Relaxed surfaces of CdHg5Ti3Ta18Nb3 (Cmm2)

Miller indices refer to the conventional cell with roughly a = 14.1 Å, b = 4.7 Å, c = 16.8 Å. A slab's termination, or an adsorbate's site, needn't be the most stable one. Unless it was free, the lattice is the bulk crystal's, which may come from another functional.

A (001) slab (1 Cd, 5 Hg, 3 Nb, 18 Ta and 3 Ti atoms), relaxed in r2SCAN with the first 12 atoms held:
30
Lattice="4.6997 0 0 2.3498 7.0487 0 0 0 29.8117" pbc="T T F"
Ta 2.35 0 12.439
Ta 4.7 2.35 12.44
Ta 2.35 4.699 12.44
Ta 0 0 14.125
Ta 2.35 2.349 14.125
Ta 4.7 4.699 14.125
Ta 2.35 0 15.745
Ta 4.7 2.35 15.748
Ta 2.35 4.699 15.748
Ta 0 0 17.42
Ta 2.35 2.348 17.414
Ta 4.7 4.701 17.414
Hg 0 0 7.445
Hg 2.35 2.349 7.442
Hg 4.7 4.7 7.442
Nb 2.35 0 9.311
Nb 4.7 2.352 9.307
Nb 2.35 4.696 9.307
Ta 0 0 10.822
Ta 2.35 2.349 10.824
Ta 4.7 4.699 10.824
Ta 2.35 0 19.048
Ta 4.7 2.35 19.004
Ta 2.35 4.699 19.004
Ti 0 0 20.568
Ti 2.35 2.378 20.575
Ti 4.7 4.671 20.575
Hg 4.7 2.282 22.305
Hg 2.35 4.767 22.305
Cd 2.35 0 22.385

A (001) slab (1 Cd, 5 Hg, 3 Nb, 18 Ta and 3 Ti atoms), relaxed in RPBE with the first 18 atoms held:
30
Lattice="4.7462 0 0 2.3731 7.12 0 0 0 30.0547" pbc="T T F"
Ta 0 0 10.883
Ta 2.373 2.373 10.884
Ta 4.746 4.747 10.884
Ta 2.373 0 12.523
Ta 4.746 2.374 12.524
Ta 2.373 4.746 12.524
Ta 0 0 14.223
Ta 2.373 2.373 14.223
Ta 4.746 4.747 14.223
Ta 2.373 0 15.859
Ta 4.746 2.373 15.861
Ta 2.373 4.747 15.861
Ta 2.373 2.372 17.547
Ta 4.746 4.748 17.547
Ta 0 0 17.552
Ta 2.373 0 19.203
Ta 4.746 2.378 19.177
Ta 2.373 4.742 19.177
Hg 0 0 7.402
Hg 2.373 2.373 7.4
Hg 4.746 4.747 7.4
Nb 2.373 0 9.363
Nb 4.746 2.376 9.361
Nb 2.373 4.744 9.361
Ti 0 0 20.738
Ti 2.373 2.395 20.746
Ti 4.746 4.725 20.746
Hg 4.746 2.31 22.587
Hg 2.373 4.81 22.587
Cd 2.373 0 22.656

A (001) slab with H added as an adsorbate (2 Cd, 1 H, 10 Hg, 6 Nb, 36 Ta and 6 Ti atoms), relaxed in RPBE with the first 48 atoms held:
61
Lattice="2.3731 7.12 0 -9.4924 0 0 0 0 30.0547" pbc="T T F"
Cd -7.119 0 6.149
Cd -2.373 0 6.149
Hg -4.746 2.31 6.218
Hg 0 2.31 6.218
Hg -7.119 4.81 6.218
Hg -2.373 4.81 6.218
Ti -4.746 0 8.067
Ti 0 0 8.067
Ti -7.119 2.395 8.058
Ti -2.373 2.395 8.058
Ti -4.746 4.725 8.058
Ti 0 4.725 8.058
Ta -7.119 0 9.602
Ta -2.373 0 9.602
Ta -4.746 2.378 9.628
Ta 0 2.378 9.628
Ta -7.119 4.742 9.628
Ta -2.373 4.742 9.628
Ta -4.746 0 11.253
Ta 0 0 11.253
Ta -7.119 2.372 11.257
Ta -2.373 2.372 11.257
Ta -4.746 4.748 11.257
Ta 0 4.748 11.257
Ta -7.119 0 12.946
Ta -2.373 0 12.946
Ta -4.746 2.373 12.944
Ta 0 2.373 12.944
Ta -7.119 4.747 12.944
Ta -2.373 4.747 12.944
Ta -4.746 0 14.581
Ta 0 0 14.581
Ta -7.119 2.373 14.582
Ta -2.373 2.373 14.582
Ta -4.746 4.747 14.582
Ta 0 4.747 14.582
Ta -7.119 0 16.282
Ta -2.373 0 16.282
Ta -4.746 2.374 16.281
Ta 0 2.374 16.281
Ta -7.119 4.746 16.281
Ta -2.373 4.746 16.281
Ta -4.746 0 17.922
Ta 0 0 17.922
Ta -7.119 2.373 17.92
Ta -2.373 2.373 17.92
Ta -4.746 4.747 17.92
Ta 0 4.747 17.92
Nb -7.119 0 19.41
Nb -4.717 2.327 19.428
Nb -7.148 4.793 19.428
Nb -2.374 0 19.489
Nb -0.122 2.546 19.581
Nb -2.251 4.574 19.581
H -1.186 3.56 20.835
Hg -7.112 2.381 21.323
Hg -4.754 4.739 21.323
Hg -9.385 0.163 21.369
Hg -2.481 6.957 21.37
Hg -2.748 2.067 21.676
Hg 0.375 5.053 21.676

A (001) slab with H added as an adsorbate (2 Cd, 1 H, 10 Hg, 6 Nb, 36 Ta and 6 Ti atoms), relaxed in RPBE with the first 48 atoms held:
61
Lattice="2.3731 7.12 0 -9.4924 0 0 0 0 30.0547" pbc="T T F"
Hg -4.746 0 6.152
Hg 0 0 6.152
Hg -7.119 2.373 6.15
Hg -2.373 2.373 6.15
Hg -4.746 4.747 6.15
Hg 0 4.747 6.15
Nb -7.119 0 8.113
Nb -2.373 0 8.113
Nb -4.746 2.376 8.111
Nb 0 2.376 8.111
Nb -7.119 4.744 8.111
Nb -2.373 4.744 8.111
Ta -4.746 0 9.633
Ta 0 0 9.633
Ta -7.119 2.373 9.634
Ta -2.373 2.373 9.634
Ta -4.746 4.747 9.634
Ta 0 4.747 9.634
Ta -7.119 0 11.273
Ta -2.373 0 11.273
Ta -4.746 2.374 11.274
Ta 0 2.374 11.274
Ta -7.119 4.746 11.274
Ta -2.373 4.746 11.274
Ta -4.746 0 12.973
Ta 0 0 12.973
Ta -7.119 2.373 12.973
Ta -2.373 2.373 12.973
Ta -4.746 4.747 12.973
Ta 0 4.747 12.973
Ta -7.119 0 14.609
Ta -2.373 0 14.609
Ta -4.746 2.373 14.611
Ta 0 2.373 14.611
Ta -7.119 4.747 14.611
Ta -2.373 4.747 14.611
Ta -4.746 0 16.302
Ta 0 0 16.302
Ta -7.119 2.372 16.297
Ta -2.373 2.372 16.297
Ta -4.746 4.748 16.297
Ta 0 4.748 16.297
Ta -4.746 2.378 17.927
Ta 0 2.378 17.927
Ta -7.119 4.742 17.927
Ta -2.373 4.742 17.927
Ta -7.119 0 17.953
Ta -2.373 0 17.953
Ti -7.088 2.401 19.474
Ti -4.744 4.722 19.481
Ti 0.005 4.719 19.476
Ti -2.398 7.116 19.463
Ti -0.123 0.15 19.591
Ti -2.252 2.286 19.578
H -1.206 1.205 20.816
Hg -4.705 2.314 21.3
Hg -2.44 4.731 21.306
Hg -7.038 4.94 21.309
Cd -7.124 0.007 21.373
Hg 0.388 2.616 21.537
Cd -0.228 6.913 21.495

A (001) slab with H added as an adsorbate (2 Cd, 1 H, 10 Hg, 6 Nb, 36 Ta and 6 Ti atoms), relaxed in RPBE with the first 48 atoms held:
61
Lattice="2.3731 7.12 0 -9.4924 0 0 0 0 30.0547" pbc="T T F"
Hg -4.746 0 6.152
Hg 0 0 6.152
Hg -7.119 2.373 6.15
Hg -2.373 2.373 6.15
Hg -4.746 4.747 6.15
Hg 0 4.747 6.15
Nb -7.119 0 8.113
Nb -2.373 0 8.113
Nb -4.746 2.376 8.111
Nb 0 2.376 8.111
Nb -7.119 4.744 8.111
Nb -2.373 4.744 8.111
Ta -4.746 0 9.633
Ta 0 0 9.633
Ta -7.119 2.373 9.634
Ta -2.373 2.373 9.634
Ta -4.746 4.747 9.634
Ta 0 4.747 9.634
Ta -7.119 0 11.273
Ta -2.373 0 11.273
Ta -4.746 2.374 11.274
Ta 0 2.374 11.274
Ta -7.119 4.746 11.274
Ta -2.373 4.746 11.274
Ta -4.746 0 12.973
Ta 0 0 12.973
Ta -7.119 2.373 12.973
Ta -2.373 2.373 12.973
Ta -4.746 4.747 12.973
Ta 0 4.747 12.973
Ta -7.119 0 14.609
Ta -2.373 0 14.609
Ta -4.746 2.373 14.611
Ta 0 2.373 14.611
Ta -7.119 4.747 14.611
Ta -2.373 4.747 14.611
Ta -4.746 0 16.302
Ta 0 0 16.302
Ta -7.119 2.372 16.297
Ta -2.373 2.372 16.297
Ta -4.746 4.748 16.297
Ta 0 4.748 16.297
Ta -4.746 2.378 17.927
Ta 0 2.378 17.927
Ta -7.119 4.742 17.927
Ta -2.373 4.742 17.927
Ta -7.119 0 17.953
Ta -2.373 0 17.953
Ti -4.746 0 19.488
Ti -7.095 2.388 19.466
Ti -2.398 2.413 19.479
Ti -4.721 4.707 19.479
Ti -0.024 4.733 19.466
Ti 0 0 19.586
Hg -4.73 2.317 21.339
Hg -0.025 2.475 21.28
Hg -7.094 4.645 21.28
Hg -2.389 4.803 21.339
Cd -2.43 0.008 21.356
Cd -4.69 7.112 21.356
H 0 0 21.577

A (001) slab (2 Cd, 10 Hg, 6 Nb, 36 Ta and 6 Ti atoms), relaxed in RPBE with the first 48 atoms held:
60
Lattice="2.3731 7.12 0 -9.4924 0 0 0 0 30.0547" pbc="T T F"
Cd -7.119 0 6.149
Cd -2.373 0 6.149
Hg -4.746 2.31 6.218
Hg 0 2.31 6.218
Hg -7.119 4.81 6.218
Hg -2.373 4.81 6.218
Ti -4.746 0 8.067
Ti 0 0 8.067
Ti -7.119 2.395 8.058
Ti -2.373 2.395 8.058
Ti -4.746 4.725 8.058
Ti 0 4.725 8.058
Ta -7.119 0 9.602
Ta -2.373 0 9.602
Ta -4.746 2.378 9.628
Ta 0 2.378 9.628
Ta -7.119 4.742 9.628
Ta -2.373 4.742 9.628
Ta -4.746 0 11.253
Ta 0 0 11.253
Ta -7.119 2.372 11.257
Ta -2.373 2.372 11.257
Ta -4.746 4.748 11.257
Ta 0 4.748 11.257
Ta -7.119 0 12.946
Ta -2.373 0 12.946
Ta -4.746 2.373 12.944
Ta 0 2.373 12.944
Ta -7.119 4.747 12.944
Ta -2.373 4.747 12.944
Ta -4.746 0 14.581
Ta 0 0 14.581
Ta -7.119 2.373 14.582
Ta -2.373 2.373 14.582
Ta -4.746 4.747 14.582
Ta 0 4.747 14.582
Ta -7.119 0 16.282
Ta -2.373 0 16.282
Ta -4.746 2.374 16.281
Ta 0 2.374 16.281
Ta -7.119 4.746 16.281
Ta -2.373 4.746 16.281
Ta -4.746 0 17.922
Ta 0 0 17.922
Ta -7.119 2.373 17.92
Ta -2.373 2.373 17.92
Ta -4.746 4.747 17.92
Ta 0 4.747 17.92
Nb -7.119 0 19.372
Nb -4.678 2.344 19.436
Nb -7.188 4.776 19.435
Nb -2.374 0 19.495
Nb -0.109 2.541 19.579
Nb -2.264 4.579 19.58
Hg -7.1 2.358 21.329
Hg -4.765 4.762 21.329
Hg -9.434 0.055 21.362
Hg -2.431 7.065 21.363
Hg -2.427 2.293 21.587
Hg 0.054 4.827 21.587

A (001) slab with OH added as an adsorbate (2 Cd, 1 H, 10 Hg, 6 Nb, 1 O, 36 Ta and 6 Ti atoms), relaxed in RPBE with the first 48 atoms held:
62
Lattice="2.3731 7.12 0 -9.4924 0 0 0 0 30.0547" pbc="T T F"
Hg -4.746 0 6.152
Hg 0 0 6.152
Hg -7.119 2.373 6.15
Hg -2.373 2.373 6.15
Hg -4.746 4.747 6.15
Hg 0 4.747 6.15
Nb -7.119 0 8.113
Nb -2.373 0 8.113
Nb -4.746 2.376 8.111
Nb 0 2.376 8.111
Nb -7.119 4.744 8.111
Nb -2.373 4.744 8.111
Ta -4.746 0 9.633
Ta 0 0 9.633
Ta -7.119 2.373 9.634
Ta -2.373 2.373 9.634
Ta -4.746 4.747 9.634
Ta 0 4.747 9.634
Ta -7.119 0 11.273
Ta -2.373 0 11.273
Ta -4.746 2.374 11.274
Ta 0 2.374 11.274
Ta -7.119 4.746 11.274
Ta -2.373 4.746 11.274
Ta -4.746 0 12.973
Ta 0 0 12.973
Ta -7.119 2.373 12.973
Ta -2.373 2.373 12.973
Ta -4.746 4.747 12.973
Ta 0 4.747 12.973
Ta -7.119 0 14.609
Ta -2.373 0 14.609
Ta -4.746 2.373 14.611
Ta 0 2.373 14.611
Ta -7.119 4.747 14.611
Ta -2.373 4.747 14.611
Ta -4.746 0 16.302
Ta 0 0 16.302
Ta -7.119 2.372 16.297
Ta -2.373 2.372 16.297
Ta -4.746 4.748 16.297
Ta 0 4.748 16.297
Ta -4.746 2.378 17.927
Ta 0 2.378 17.927
Ta -7.119 4.742 17.927
Ta -2.373 4.742 17.927
Ta -7.119 0 17.953
Ta -2.373 0 17.953
Ti -4.731 0.025 19.445
Ti -0.018 0.05 19.433
Ti -2.376 2.378 19.429
Ti -4.739 4.722 19.464
Ti -0.007 4.713 19.48
Ti -7.121 2.376 19.645
Hg -2.318 4.957 21.308
Hg -7.239 5.114 21.339
Hg -4.302 2.432 21.414
Hg -0.421 2.411 21.418
Cd -4.723 6.762 21.449
Cd -0.066 7.07 21.384
O -6.984 2.008 21.649
H -7.258 2.486 22.45

A (001) slab with OH added as an adsorbate (2 Cd, 1 H, 10 Hg, 6 Nb, 1 O, 36 Ta and 6 Ti atoms), relaxed in RPBE with the first 48 atoms held:
62
Lattice="2.3731 7.12 0 -9.4924 0 0 0 0 30.0547" pbc="T T F"
Hg -4.746 0 6.152
Hg 0 0 6.152
Hg -7.119 2.373 6.15
Hg -2.373 2.373 6.15
Hg -4.746 4.747 6.15
Hg 0 4.747 6.15
Nb -7.119 0 8.113
Nb -2.373 0 8.113
Nb -4.746 2.376 8.111
Nb 0 2.376 8.111
Nb -7.119 4.744 8.111
Nb -2.373 4.744 8.111
Ta -4.746 0 9.633
Ta 0 0 9.633
Ta -7.119 2.373 9.634
Ta -2.373 2.373 9.634
Ta -4.746 4.747 9.634
Ta 0 4.747 9.634
Ta -7.119 0 11.273
Ta -2.373 0 11.273
Ta -4.746 2.374 11.274
Ta 0 2.374 11.274
Ta -7.119 4.746 11.274
Ta -2.373 4.746 11.274
Ta -4.746 0 12.973
Ta 0 0 12.973
Ta -7.119 2.373 12.973
Ta -2.373 2.373 12.973
Ta -4.746 4.747 12.973
Ta 0 4.747 12.973
Ta -7.119 0 14.609
Ta -2.373 0 14.609
Ta -4.746 2.373 14.611
Ta 0 2.373 14.611
Ta -7.119 4.747 14.611
Ta -2.373 4.747 14.611
Ta -4.746 0 16.302
Ta 0 0 16.302
Ta -7.119 2.372 16.297
Ta -2.373 2.372 16.297
Ta -4.746 4.748 16.297
Ta 0 4.748 16.297
Ta -4.746 2.378 17.927
Ta 0 2.378 17.927
Ta -7.119 4.742 17.927
Ta -2.373 4.742 17.927
Ta -7.119 0 17.953
Ta -2.373 0 17.953
Ti -2.372 2.369 19.445
Ti -4.754 4.762 19.418
Ti -7.117 7.115 19.45
Ti -7.119 2.393 19.459
Ti 0.004 4.726 19.458
Ti -4.745 0.013 19.64
Hg 0.127 2.359 21.303
Hg -7.225 4.785 21.297
Cd -2.066 0.023 21.398
Hg -4.9 2.802 21.41
Hg -2.229 4.298 21.446
Cd -5.042 7.108 21.396
O -2.395 6.973 21.663
H -4.73 0.34 22.503

A (001) slab (2 Cd, 10 Hg, 6 Nb, 36 Ta and 6 Ti atoms), relaxed in RPBE with the first 48 atoms held:
60
Lattice="2.3731 7.12 0 -9.4924 0 0 0 0 30.0547" pbc="T T F"
Hg -4.746 0 6.152
Hg 0 0 6.152
Hg -7.119 2.373 6.15
Hg -2.373 2.373 6.15
Hg -4.746 4.747 6.15
Hg 0 4.747 6.15
Nb -7.119 0 8.113
Nb -2.373 0 8.113
Nb -4.746 2.376 8.111
Nb 0 2.376 8.111
Nb -7.119 4.744 8.111
Nb -2.373 4.744 8.111
Ta -4.746 0 9.633
Ta 0 0 9.633
Ta -7.119 2.373 9.634
Ta -2.373 2.373 9.634
Ta -4.746 4.747 9.634
Ta 0 4.747 9.634
Ta -7.119 0 11.273
Ta -2.373 0 11.273
Ta -4.746 2.374 11.274
Ta 0 2.374 11.274
Ta -7.119 4.746 11.274
Ta -2.373 4.746 11.274
Ta -4.746 0 12.973
Ta 0 0 12.973
Ta -7.119 2.373 12.973
Ta -2.373 2.373 12.973
Ta -4.746 4.747 12.973
Ta 0 4.747 12.973
Ta -7.119 0 14.609
Ta -2.373 0 14.609
Ta -4.746 2.373 14.611
Ta 0 2.373 14.611
Ta -7.119 4.747 14.611
Ta -2.373 4.747 14.611
Ta -4.746 0 16.302
Ta 0 0 16.302
Ta -7.119 2.372 16.297
Ta -2.373 2.372 16.297
Ta -4.746 4.748 16.297
Ta 0 4.748 16.297
Ta -4.746 2.378 17.927
Ta 0 2.378 17.927
Ta -7.119 4.742 17.927
Ta -2.373 4.742 17.927
Ta -7.119 0 17.953
Ta -2.373 0 17.953
Ti -4.747 0.003 19.493
Ti 0 0.003 19.493
Ti -7.12 2.392 19.5
Ti -2.373 2.392 19.498
Ti -4.746 4.727 19.498
Ti 0.001 4.727 19.498
Hg -4.741 2.319 21.338
Hg -0.005 2.32 21.34
Hg -7.121 4.809 21.336
Hg -2.372 4.808 21.335
Cd -4.745 7.115 21.406
Cd -0.002 7.118 21.405
